Relaxed crystal structures

BaCaHf2O6 (Pmc21), relaxed in r2SCAN:
{"group": "Pmc2_1", "cell": {"a": 8.192, "b": 5.761, "c": 5.819}, "sites": [["Ca", "2a", 0, 0.7493, 0.05], ["Ba", "2b", 0.5, 0.7565, 0.9906], ["Hf", "4c", 0.2406, 0.248, 0.0086], ["O", "2a", 0, 0.8401, 0.4743], ["O", "2b", 0.5, 0.7057, 0.5074], ["O", "4c", 0.199, 0.4668, 0.2887], ["O", "4c", 0.2697, 0.0334, 0.722]]}

BaCaZr2O6 (Cmcm), relaxed in r2SCAN:
{"group": "Cmcm", "cell": {"a": 8.226, "b": 8.226, "c": 8.273}, "sites": [["Ba", "4c", 0, 0.0108, 0.25], ["Ca", "4c", 0, 0.5154, 0.25], ["Zr", "8d", 0.25, 0.25, 0], ["O", "8e", 0.2134, 0, 0], ["O", "8f", 0, 0.2944, 0.0503], ["O", "8g", 0.1985, 0.7324, 0.25]]}
